Relaxed structures: FrCrF6

In FrCrF6, the spins of the Cr atoms were started parallel, alternating in sign from one plane of Cr to the next, or absent. Indices refer to the conventional cell of the ordered crystal (R-3m). The atoms, the lattice and the sizes of the moments relaxed in each state.

FrCrF6 (R-3m), spins ferromagnetic, relaxed in PBEsol (VASP):
{"group": "R-3m", "cell": {"a": 7.931, "c": 7.913}, "sites": [["Cr", "3b", 0, 0, 0.5], ["F", "18h", 0.105, 0.2101, 0.6308], ["Fr", "3a", 0, 0, 0]]}

FrCrF6 (R-3m), spins alternating (0001) planes, relaxed in r2SCAN (VASP):
{"group": "R-3m", "cell": {"a": 7.941, "c": 7.932}, "sites": [["Cr", "3b", 0, 0, 0.5], ["F", "18h", 0.1052, 0.2104, 0.6308], ["Fr", "3a", 0, 0, 0]]}

FrCrF6 (R-3m), spins alternating (0001) planes, relaxed in PBEsol (VASP):
{"group": "R-3m", "cell": {"a": 7.944, "c": 7.917}, "sites": [["Cr", "3b", 0, 0, 0.5], ["F", "18h", 0.1049, 0.2098, 0.6306], ["Fr", "3a", 0, 0, 0]]}

FrCrF6 (started in R-3m), spins alternating (10-10) planes, relaxed in r2SCAN (VASP):
{"group": "C2/m", "cell": {"a": 7.039, "b": 7.952, "c": 5.251, "beta": 101.0}, "sites": [["Cr", "2d", 0, 0.5, 0.5], ["F", "4i", 0.2341, 0.5, 0.4184], ["F", "8j", 0.0785, 0.3424, 0.7376], ["Fr", "2a", 0, 0, 0]]}

FrCrF6 (started in R-3m), spins alternating (10-10) planes, relaxed in PBEsol (VASP):
{"group": "C2/m", "cell": {"a": 7.01, "b": 7.956, "c": 5.266, "beta": 101.14}, "sites": [["Cr", "2d", 0, 0.5, 0.5], ["F", "4i", 0.2349, 0.5, 0.4203], ["F", "8j", 0.0783, 0.3429, 0.7366], ["Fr", "2a", 0, 0, 0]]}

FrCrF6 (started in R-3m), spins alternating (10-11) planes, relaxed in r2SCAN (VASP):
{"group": "C2/m", "cell": {"a": 6.964, "b": 7.921, "c": 5.327, "beta": 100.81}, "sites": [["Cr", "2d", 0, 0.5, 0.5], ["F", "4i", 0.2374, 0.5, 0.4213], ["F", "8j", 0.0778, 0.3417, 0.7344], ["Fr", "2a", 0, 0, 0]]}

FrCrF6 (started in R-3m), spins alternating (10-11) planes, relaxed in PBEsol (VASP):
{"group": "C2/m", "cell": {"a": 6.969, "b": 7.925, "c": 5.313, "beta": 100.97}, "sites": [["Cr", "2d", 0, 0.5, 0.5], ["F", "4i", 0.2364, 0.5, 0.4213], ["F", "8j", 0.0781, 0.3423, 0.7346], ["Fr", "2a", 0, 0, 0]]}

FrCrF6 (R-3m), no spin, relaxed in r2SCAN (VASP):
{"group": "R-3m", "cell": {"a": 7.93, "c": 7.933}, "sites": [["Cr", "3b", 0, 0, 0.5], ["F", "18h", 0.1052, 0.2105, 0.6306], ["Fr", "3a", 0, 0, 0]]}

FrCrF6 (R-3m), no spin, relaxed in PBEsol (VASP):
{"group": "R-3m", "cell": {"a": 7.932, "c": 7.909}, "sites": [["Cr", "3b", 0, 0, 0.5], ["F", "18h", 0.1051, 0.2102, 0.6306], ["Fr", "3a", 0, 0, 0]]}
